Relaxed surfaces of CoCuAl2 (Fm-3m)

Miller indices refer to the conventional cell with roughly a = 5.8 Å. A slab's termination, or an adsorbate's site, needn't be the most stable one. Unless it was free, the lattice is the bulk crystal's, which may come from another functional.

A (110) slab (20 Al, 10 Co and 10 Cu atoms), relaxed in r2SCAN:
40
Lattice="7.0954 0 0 -2.3689 6.6943 0 0 0 22.3396" pbc="T T F"
Al 2.344 0.855 6.984
Al 0.02 2.493 6.984
Al 4.707 4.202 6.984
Al 2.383 5.84 6.984
Co 0 0 7.121
Cu 4.729 1.674 7.092
Co 2.363 3.347 7.121
Cu -0.003 5.021 7.092
Co 3.548 0 9.119
Al 5.912 0.837 9.098
Cu 1.182 1.674 9.133
Al 3.546 2.51 9.098
Co -1.184 3.347 9.119
Al 1.18 4.185 9.098
Cu 3.545 5.021 9.133
Al -1.186 5.857 9.098
Co 0 0 11.17
Al 2.369 0.835 11.17
Cu 4.729 1.674 11.17
Al -0.006 2.513 11.17
Co 2.363 3.347 11.17
Al 4.732 4.182 11.17
Cu -0.003 5.021 11.17
Al 2.357 5.86 11.17
Co 3.548 0 13.221
Al 5.912 0.837 13.241
Cu 1.182 1.674 13.207
Al 3.546 2.51 13.241
Co -1.184 3.347 13.221
Al 1.18 4.185 13.241
Cu 3.545 5.021 13.207
Al -1.186 5.857 13.241
Co 0 0 15.219
Cu 4.729 1.674 15.247
Co 2.363 3.347 15.219
Cu -0.003 5.021 15.247
Al 2.344 0.855 15.356
Al 0.02 2.493 15.356
Al 4.707 4.202 15.356
Al 2.383 5.84 15.356

A (111) slab (16 Al, 8 Co and 8 Cu atoms), relaxed in r2SCAN:
32
Lattice="4.0998 0 0 0 7.1011 0 0 0 27.5178" pbc="T T F"
Cu 2.05 5.951 7.353
Al 0 0.148 7.838
Al 2.05 3.524 7.9
Co 0 4.828 8.713
Co 2.05 1.175 8.804
Al 0 2.423 9.376
Al 2.05 5.914 9.677
Cu 0 0.062 10.381
Cu 2.05 3.517 10.423
Al 0 4.739 11.209
Al 2.05 1.193 11.258
Co 0 2.379 12.074
Co 2.05 5.913 12.127
Al 0 0.018 12.892
Al 2.05 3.538 12.929
Cu 0 4.749 13.731
Cu 2.05 1.168 13.787
Al 0 2.379 14.589
Al 2.05 5.899 14.626
Co 0 0.005 15.391
Co 2.05 3.538 15.444
Al 2.05 1.178 16.309
Al 0 4.725 16.259
Cu 0 2.401 17.095
Cu 2.05 5.856 17.136
Al 0 0.004 17.841
Al 2.05 3.494 18.142
Co 0 4.743 18.714
Co 2.05 1.09 18.804
Al 0 2.393 19.618
Al 2.05 5.77 19.68
Cu 0 7.068 20.164

A (331) slab (32 Al, 16 Co and 16 Cu atoms), relaxed in r2SCAN:
64
Lattice="8.1996 0 0 2.0499 8.9308 0 0 0 24.777" pbc="T T F"
Cu 8.2 1.697 7.309
Al 2.121 0.457 7.442
Al 6.079 0.453 7.433
Co 6.15 7.94 7.825
Co 2.051 8.026 7.788
Al 4.088 6.59 7.999
Al 8.213 6.59 8.002
Cu 2.066 5.189 8.428
Cu 6.135 5.195 8.399
Al 4.099 3.708 8.631
Al 8.202 3.781 8.626
Co 2.01 2.392 9.076
Co 6.192 2.393 9.052
Al 4.102 1.023 9.226
Al 8.201 0.901 9.503
Cu 4.134 8.467 9.78
Cu 8.169 8.461 9.77
Al 6.151 7.036 10.069
Al 2.051 7.064 10.055
Co 4.092 5.631 10.396
Co 8.209 5.631 10.398
Al 2.056 4.232 10.715
Al 6.144 4.242 10.674
Cu 4.104 2.812 11.017
Cu 8.197 2.852 11.04
Al 2.049 1.421 11.383
Al 6.152 1.417 11.364
Co 4.105 0.009 11.714
Co 2.046 8.916 11.799
Al 4.106 7.531 12.071
Al 8.194 7.516 12.059
Cu 2.054 6.123 12.385
Cu 6.146 6.097 12.392
Al 4.094 4.689 12.706
Al 8.206 4.704 12.718
Co 6.153 3.304 12.978
Co 2.045 3.28 13.063
Al 4.101 1.868 13.394
Al 8.197 1.873 13.413
Cu 6.153 0.438 13.736
Cu 2.046 0.477 13.76
Al 2.055 7.978 14.103
Al 6.144 7.988 14.062
Co 4.108 6.589 14.381
Co 8.19 6.589 14.379
Al 2.049 5.184 14.708
Al 6.149 5.155 14.722
Cu 4.066 3.753 14.997
Cu 8.23 3.759 15.007
Al 6.148 2.388 15.274
Al 2.048 2.266 15.551
Co 4.14 0.898 15.701
Co 8.158 0.897 15.725
Al 4.101 8.512 16.146
Al 8.197 8.439 16.15
Cu 6.134 7.031 16.349
Cu 2.065 7.025 16.378
Al 4.111 5.63 16.778
Al 8.186 5.63 16.775
Co 6.149 4.194 16.989
Co 2.05 4.28 16.951
Al 4.028 2.832 17.335
Al 8.27 2.836 17.344
Cu 6.149 1.592 17.468
